Relaxed surfaces of Sc4TiO8 (Cm)

Miller indices refer to the conventional cell with roughly a = 10.2 Å, b = 3.9 Å, c = 16.7 Å, beta = 91.0°. A slab's termination, or an adsorbate's site, needn't be the most stable one. Unless it was free, the lattice is the bulk crystal's, which may come from another functional.

A (110) slab (48 O, 24 Sc and 6 Ti atoms), relaxed in r2SCAN with the first 26 atoms held:
78
Lattice="5.4709 0 0 -0.5364 16.5923 0 0 0 24.7069" pbc="T T F"
O 4.21 6.368 11.118
O 4.126 10.001 11.131
O 4.821 3.371 11.316
O 5.448 0.064 11.516
O 4.969 13.218 11.495
Sc -0.195 8.198 11.551
Ti 0.312 5.068 11.707
Sc 0.344 11.314 11.797
Sc 0.879 1.91 11.886
Sc 0.587 14.953 11.936
O 1.148 6.711 12.05
O 1.333 9.481 12.155
O 1.841 4.17 12.285
O 2.175 11.849 12.509
O 2.643 1.349 12.558
O 2.407 14.887 12.636
Sc 2.973 6.323 12.747
Ti 2.944 10.143 12.784
Sc 3.579 3.104 12.94
O 3.867 8.224 13.115
Sc 3.584 13.289 13.069
Sc 3.527 16.545 13.088
O 4.603 5.008 13.358
O 4.542 11.3 13.413
O 5.134 1.836 13.523
O 4.882 14.916 13.589
O 0.337 6.382 7.53
O 1.025 3.5 7.638
O 0.197 10.013 7.626
O 1.517 0.117 7.822
O 1.033 13.25 7.853
Sc 1.21 8.225 8.027
Sc 2.242 1.917 8.224
Ti 1.651 5.163 8.224
Sc 1.714 11.377 8.228
O 2.67 6.813 8.266
Sc 1.932 14.983 8.271
O 2.797 9.538 8.411
O 4.111 1.462 8.731
O 3.416 4.37 8.672
O 3.631 11.895 8.792
O 3.83 14.959 8.811
Sc 4.389 6.32 9.044
Ti 4.408 10.176 9.056
Sc 5.019 3.188 9.22
Sc 0.028 0.011 9.353
Sc 5.011 13.333 9.354
O -0.148 8.24 9.492
O 1.107 1.873 9.827
O 0.625 5.046 9.754
O 0.529 11.403 9.781
O 0.826 14.988 9.894
O 2.716 9.984 14.716
O 2.766 6.371 14.765
O 3.289 3.27 14.963
Sc 3.934 8.15 15.231
O 3.507 13.174 15.156
O 3.423 16.583 15.173
Ti 4.263 4.953 15.49
Sc 4.419 11.28 15.498
Sc 4.867 1.858 15.629
Sc 4.59 14.905 15.665
O 5.175 6.589 15.844
O -0.111 9.457 15.824
O 0.22 3.92 16.052
O 0.73 11.848 16.129
Ti 1.683 10.114 16.235
O 1.128 1.223 16.315
Sc 1.638 6.429 16.355
O 0.92 14.81 16.383
Sc 2.151 2.983 16.586
O 2.349 8.288 16.657
Sc 2.187 13.253 16.685
Sc 2.146 16.463 16.737
O 2.952 4.94 16.908
O 2.969 11.212 17.039
O 3.548 1.716 17.204
O 3.335 14.841 17.27

A (010) slab (96 O, 48 Sc and 12 Ti atoms), relaxed in r2SCAN:
156
Lattice="10.2114 0 0 -0.5748 16.591 0 0 0 24.7265" pbc="T T F"
O 8.654 1.457 7.164
O 8.306 14.934 7.178
O 7.194 6.789 7.302
O 7.245 9.579 7.321
O 5.928 0.098 7.375
O 1.041 1.782 7.381
O 5.409 3.486 7.373
O 8.005 4.351 7.414
O 0.285 11.319 7.435
O 5.353 13.225 7.424
O 0.683 14.946 7.38
Sc 6.369 14.947 7.445
Sc -0.574 16.574 7.441
Sc 6.761 1.898 7.452
Sc 9.769 3.154 7.457
O 0.531 5.053 7.486
O 4.736 6.364 7.515
Sc 9.111 6.389 7.53
Sc 9.611 13.327 7.513
Sc 5.729 8.204 7.618
O 9.8 8.368 7.585
O 4.531 9.947 7.593
Sc 6.162 11.37 7.561
O 8.077 11.953 7.6
Ti 6.242 5.131 7.704
Ti 9.024 10.18 7.754
Sc 5.118 -0.001 9.331
O 3.617 1.416 9.313
Sc 1.689 1.891 9.306
Sc 4.626 3.153 9.345
O 2.804 4.25 9.323
Ti 1.111 5.095 9.263
Ti 3.912 10.171 9.33
O 3.074 11.894 9.342
O 3.317 14.949 9.321
Sc 1.35 14.971 9.301
O 0.659 0.06 9.371
O 6.312 1.875 9.38
O 0.088 3.34 9.387
Sc 3.944 6.321 9.398
O 9.61 6.37 9.435
O 1.989 6.752 9.39
Sc 0.545 8.226 9.435
O 2.153 9.529 9.398
Sc 1.121 11.356 9.372
O 0.16 13.25 9.391
Sc 4.571 13.339 9.363
O 6.005 14.976 9.385
O 5.793 5.036 9.495
O 4.95 8.225 9.487
O 9.477 10.066 9.542
O 5.627 11.386 9.46
O 1.18 1.841 11.344
O 0.893 14.973 11.342
O 5.814 0.083 11.355
O 8.699 1.369 11.363
Sc 6.805 1.911 11.396
Sc 9.725 3.112 11.371
O 5.186 3.352 11.365
O 7.872 4.186 11.436
O 0.595 5.011 11.361
O 4.531 6.335 11.381
Sc 9.051 6.321 11.404
O 7.108 6.723 11.437
O -0.221 8.245 11.387
Sc 5.676 8.2 11.424
O 7.28 9.529 11.433
O 4.441 10.024 11.385
O 0.525 11.394 11.362
Sc 6.23 11.37 11.415
O 5.303 13.275 11.371
Sc 9.701 13.348 11.389
O 8.428 14.928 11.366
Sc 6.475 14.988 11.39
Sc -0.563 16.574 11.379
Ti 6.224 5.063 11.517
Ti 8.996 10.209 11.511
O 8.186 11.909 11.479
Ti 1.118 5.063 13.209
Ti 3.89 10.209 13.215
O 3.08 11.909 13.247
Sc 1.699 1.911 13.33
O 2.766 4.186 13.29
Sc 3.945 6.321 13.323
O 9.637 6.335 13.345
O 2.002 6.723 13.29
Sc 0.57 8.2 13.303
O 4.885 8.245 13.339
O 2.175 9.529 13.294
O 9.547 10.024 13.341
Sc 1.124 11.37 13.312
Sc 4.595 13.348 13.337
Sc 1.37 14.988 13.336
Sc 4.543 16.574 13.348
O 0.708 0.083 13.371
O 3.593 1.369 13.363
O 6.286 1.841 13.382
Sc 4.619 3.112 13.355
O 0.08 3.352 13.362
O 5.701 5.011 13.365
O 5.631 11.394 13.365
O 0.197 13.275 13.356
O 3.322 14.928 13.361
O 5.999 14.973 13.385
O 0.687 5.036 15.232
O -0.156 8.225 15.239
O 4.371 10.066 15.184
O 1.206 1.875 15.346
O 5.194 3.34 15.34
Sc 9.05 6.321 15.329
O 4.505 6.37 15.291
O 7.095 6.752 15.337
Sc 5.651 8.226 15.292
O 7.258 9.529 15.328
O 0.521 11.386 15.266
O 5.265 13.25 15.335
O 0.899 14.976 15.342
Sc 0.013 -0.001 15.396
O 5.765 0.06 15.355
O 8.723 1.416 15.414
Sc 6.795 1.891 15.42
Sc 9.732 3.153 15.381
O 7.909 4.25 15.403
Ti 9.017 10.171 15.396
Sc 6.227 11.356 15.354
O 8.179 11.894 15.385
Sc 9.677 13.339 15.364
O 8.423 14.949 15.405
Sc 6.456 14.971 15.426
Ti 6.216 5.095 15.463
Ti 1.136 5.131 17.022
Ti 3.918 10.18 16.972
Sc 0.624 8.204 17.109
O 4.695 8.368 17.142
O 9.637 9.947 17.133
O 2.972 11.953 17.127
O 5.637 5.053 17.24
Sc 4.005 6.389 17.197
O 9.842 6.364 17.212
Sc 1.057 11.37 17.166
Sc 4.505 13.327 17.214
O 6.147 1.782 17.345
Sc 1.655 1.898 17.274
Sc 4.663 3.154 17.27
O 2.9 4.351 17.313
O 5.391 11.319 17.292
O 0.247 13.225 17.303
Sc 1.263 14.947 17.281
O 5.789 14.946 17.346
Sc 4.532 16.574 17.286
O 0.823 0.098 17.352
O 0.303 3.486 17.354
O 2.088 6.789 17.425
O 2.139 9.579 17.405
O 3.201 14.934 17.549
O 3.549 1.457 17.562
